Relaxed crystal structures

Ta11OsSi24 (C2), relaxed in r2SCAN:
{"group": "C2", "cell": {"a": 9.522, "b": 13.104, "c": 9.478, "beta": 119.86}, "sites": [["Ta", "2a", 0, 0, 0], ["Ta", "2a", 0, 0.4994, 0], ["Ta", "2b", 0, 0.5004, 0.5], ["Ta", "4c", 0.2483, 0.333, 0.5008], ["Ta", "4c", 0.2481, 0.667, 0.2476], ["Ta", "4c", 0.2493, 0.1656, 0.2525], ["Ta", "4c", 0.249, 0.8341, 0.9967], ["Os", "2b", 0, 0.0004, 0.5], ["Si", "4c", 0.077, 0.1655, 0.4096], ["Si", "4c", 0.0775, 0.8336, 0.6665], ["Si", "4c", 0.0793, 0.8335, 0.1717], ["Si", "4c", 0.0801, 0.167, 0.909], ["Si", "4c", 0.0801, 0.3332, 0.172], ["Si", "4c", 0.0802, 0.3334, 0.6702], ["Si", "4c", 0.08, 0.6662, 0.4087], ["Si", "4c", 0.0801, 0.6669, 0.9093], ["Si", "4c", 0.1553, 0.5001, 0.328], ["Si", "4c", 0.1592, 0.001, 0.8281], ["Si", "4c", 0.1592, 0.4999, 0.8294], ["Si", "4c", 0.1594, 0.999, 0.3311]]}

Ta11PtSi24 (C2), relaxed in r2SCAN:
{"group": "C2", "cell": {"a": 9.532, "b": 13.177, "c": 9.482, "beta": 119.82}, "sites": [["Ta", "2a", 0, 0, 0], ["Ta", "2a", 0, 0.5003, 0], ["Ta", "2b", 0, 0.0008, 0.5], ["Ta", "4c", 0.2493, 0.3344, 0.9961], ["Ta", "4c", 0.2492, 0.3352, 0.4992], ["Ta", "4c", 0.2488, 0.6654, 0.2526], ["Ta", "4c", 0.2495, 0.1672, 0.2485], ["Pt", "2b", 0, 0.5041, 0.5], ["Si", "4c", 0.0784, 0.6702, 0.4093], ["Si", "4c", 0.079, 0.3309, 0.6661], ["Si", "4c", 0.0799, 0.3335, 0.1713], ["Si", "4c", 0.0809, 0.1669, 0.9093], ["Si", "4c", 0.081, 0.6678, 0.9103], ["Si", "4c", 0.0813, 0.8337, 0.1716], ["Si", "4c", 0.0824, 0.1665, 0.4109], ["Si", "4c", 0.0818, 0.8349, 0.6715], ["Si", "4c", 0.1474, 0.0009, 0.3239], ["Si", "4c", 0.1605, 0.0003, 0.8303], ["Si", "4c", 0.1621, 0.4987, 0.3274], ["Si", "4c", 0.163, 0.5024, 0.8354]]}

HfTa11Si24 (C2), relaxed in r2SCAN:
{"group": "C2", "cell": {"a": 9.576, "b": 13.155, "c": 9.577, "beta": 119.94}, "sites": [["Hf", "2a", 0, 0, 0], ["Ta", "2a", 0, 0.5, 0], ["Ta", "2b", 0, 0.0004, 0.5], ["Ta", "2b", 0, 0.5003, 0.5], ["Ta", "4c", 0.0003, 0.8336, 0.2498], ["Ta", "4c", 0.0011, 0.3337, 0.2512], ["Ta", "4c", 0.2492, 0.1663, 0.9999], ["Ta", "4c", 0.2495, 0.667, 0.4993], ["Si", "4c", 0.0912, 0.167, 0.6704], ["Si", "4c", 0.0912, 0.1685, 0.1717], ["Si", "4c", 0.0914, 0.6665, 0.1709], ["Si", "4c", 0.0906, 0.6672, 0.6704], ["Si", "4c", 0.1692, 0.5001, 0.8276], ["Si", "4c", 0.1704, 0.3333, 0.5907], ["Si", "4c", 0.1705, 0.3333, 0.0912], ["Si", "4c", 0.1709, 0.5003, 0.3291], ["Si", "4c", 0.1707, 0.8339, 0.5915], ["Si", "4c", 0.1724, 0.0003, 0.3308], ["Si", "4c", 0.1719, 0, 0.8279], ["Si", "4c", 0.1718, 0.8316, 0.0912]]}

Ta11NiSi24 (C2), relaxed in r2SCAN:
{"group": "C2", "cell": {"a": 9.515, "b": 13.147, "c": 9.451, "beta": 119.77}, "sites": [["Ta", "2a", 0, 0, 0], ["Ta", "2a", 0, 0.4994, 0], ["Ta", "2b", 0, 0.5005, 0.5], ["Ta", "4c", 0.2489, 0.1653, 0.2529], ["Ta", "4c", 0.2489, 0.6675, 0.2484], ["Ta", "4c", 0.2493, 0.8343, 0.9959], ["Ta", "4c", 0.2495, 0.3332, 0.5002], ["Ni", "2b", 0, 0.0034, 0.5], ["Si", "4c", 0.0777, 0.1651, 0.4164], ["Si", "4c", 0.079, 0.8346, 0.6603], ["Si", "4c", 0.0798, 0.3339, 0.6709], ["Si", "4c", 0.0801, 0.6667, 0.409], ["Si", "4c", 0.0798, 0.8334, 0.1718], ["Si", "4c", 0.081, 0.1673, 0.9095], ["Si", "4c", 0.0808, 0.3334, 0.1724], ["Si", "4c", 0.0809, 0.6662, 0.9083], ["Si", "4c", 0.155, 0.5005, 0.3281], ["Si", "4c", 0.1582, 0.0012, 0.8266], ["Si", "4c", 0.1579, 0.9989, 0.3316], ["Si", "4c", 0.1598, 0.4998, 0.8296]]}

ZrTa11Si24 (C2), relaxed in r2SCAN:
{"group": "C2", "cell": {"a": 9.587, "b": 13.163, "c": 9.586, "beta": 119.9}, "sites": [["Zr", "2a", 0, 0, 0], ["Ta", "2a", 0, 0.4999, 0], ["Ta", "2b", 0, 0.0004, 0.5], ["Ta", "2b", 0, 0.5003, 0.5], ["Ta", "4c", 0.0004, 0.8334, 0.2503], ["Ta", "4c", 0.0013, 0.3338, 0.2513], ["Ta", "4c", 0.2495, 0.1663, 0.9999], ["Ta", "4c", 0.2495, 0.6671, 0.4991], ["Si", "4c", 0.091, 0.167, 0.6703], ["Si", "4c", 0.0914, 0.6664, 0.171], ["Si", "4c", 0.0906, 0.6672, 0.6702], ["Si", "4c", 0.0918, 0.1691, 0.1722], ["Si", "4c", 0.1681, 0.5002, 0.8269], ["Si", "4c", 0.1701, 0.3333, 0.5907], ["Si", "4c", 0.1707, 0.3334, 0.091], ["Si", "4c", 0.171, 0.5003, 0.3292], ["Si", "4c", 0.1708, 0.8339, 0.5916], ["Si", "4c", 0.1724, 0, 0.8275], ["Si", "4c", 0.1724, 0.831, 0.0919], ["Si", "4c", 0.1731, 0.0002, 0.332]]}

Ta11MoSi24 (C2), relaxed in r2SCAN:
{"group": "C2", "cell": {"a": 9.539, "b": 13.102, "c": 9.519, "beta": 119.93}, "sites": [["Ta", "2a", 0, 0, 0], ["Ta", "2a", 0, 0.5003, 0], ["Ta", "2b", 0, 0.0002, 0.5], ["Ta", "4c", 0.2486, 0.1677, 0.2484], ["Ta", "4c", 0.2486, 0.8322, 0.5005], ["Ta", "4c", 0.2497, 0.3337, 0.9988], ["Ta", "4c", 0.2496, 0.6664, 0.2512], ["Mo", "2b", 0, 0.4999, 0.5], ["Si", "4c", 0.0774, 0.6651, 0.4094], ["Si", "4c", 0.0777, 0.3344, 0.668], ["Si", "4c", 0.0792, 0.1663, 0.4079], ["Si", "4c", 0.0791, 0.1671, 0.9085], ["Si", "4c", 0.0787, 0.3339, 0.1711], ["Si", "4c", 0.0789, 0.6668, 0.9079], ["Si", "4c", 0.0788, 0.8333, 0.6702], ["Si", "4c", 0.0797, 0.8336, 0.1718], ["Si", "4c", 0.1584, 0, 0.8291], ["Si", "4c", 0.1583, 0.4995, 0.3308], ["Si", "4c", 0.1581, 0.5005, 0.8274], ["Si", "4c", 0.1605, 1, 0.3303]]}

Ta11RuSi24 (C2), relaxed in r2SCAN:
{"group": "C2", "cell": {"a": 9.523, "b": 13.109, "c": 9.479, "beta": 119.86}, "sites": [["Ta", "2a", 0, 0, 0], ["Ta", "2a", 0, 0.4995, 0], ["Ta", "2b", 0, 0.5004, 0.5], ["Ta", "4c", 0.2484, 0.3329, 0.5008], ["Ta", "4c", 0.2481, 0.6671, 0.2476], ["Ta", "4c", 0.2493, 0.1655, 0.2526], ["Ta", "4c", 0.249, 0.8341, 0.9966], ["Ru", "2b", 0, 0.0005, 0.5], ["Si", "4c", 0.0768, 0.1653, 0.4104], ["Si", "4c", 0.0774, 0.8337, 0.6654], ["Si", "4c", 0.0793, 0.8335, 0.1716], ["Si", "4c", 0.0801, 0.167, 0.909], ["Si", "4c", 0.0803, 0.3333, 0.1722], ["Si", "4c", 0.0801, 0.3335, 0.6704], ["Si", "4c", 0.0801, 0.6662, 0.4087], ["Si", "4c", 0.0802, 0.6668, 0.9091], ["Si", "4c", 0.1556, 0.5001, 0.3282], ["Si", "4c", 0.1588, 0.001, 0.8276], ["Si", "4c", 0.1591, 0.4998, 0.8294], ["Si", "4c", 0.1589, 0.9989, 0.3311]]}

Ta11RuSi24 (C2), relaxed in PBEsol:
{"group": "C2", "cell": {"a": 9.489, "b": 13.105, "c": 9.451, "beta": 119.88}, "sites": [["Ta", "2a", 0, 0, 0], ["Ta", "2a", 0, 0.5004, 0], ["Ta", "2b", 0, 0.0007, 0.5], ["Ta", "4c", 0.2484, 0.1676, 0.2477], ["Ta", "4c", 0.249, 0.3345, 0.9965], ["Ta", "4c", 0.2493, 0.6659, 0.2526], ["Ta", "4c", 0.2486, 0.8333, 0.5008], ["Ru", "2b", 0, 0.5008, 0.5], ["Si", "4c", 0.0774, 0.6656, 0.4111], ["Si", "4c", 0.0779, 0.3343, 0.6654], ["Si", "4c", 0.0798, 0.3339, 0.1711], ["Si", "4c", 0.0805, 0.6675, 0.91], ["Si", "4c", 0.0804, 0.834, 0.6701], ["Si", "4c", 0.0805, 0.1665, 0.4095], ["Si", "4c", 0.0806, 0.1671, 0.9098], ["Si", "4c", 0.0809, 0.8338, 0.1717], ["Si", "4c", 0.1572, 0.0005, 0.3289], ["Si", "4c", 0.1598, 0.0002, 0.8298], ["Si", "4c", 0.1597, 0.4994, 0.3314], ["Si", "4c", 0.1596, 0.5014, 0.8281]]}
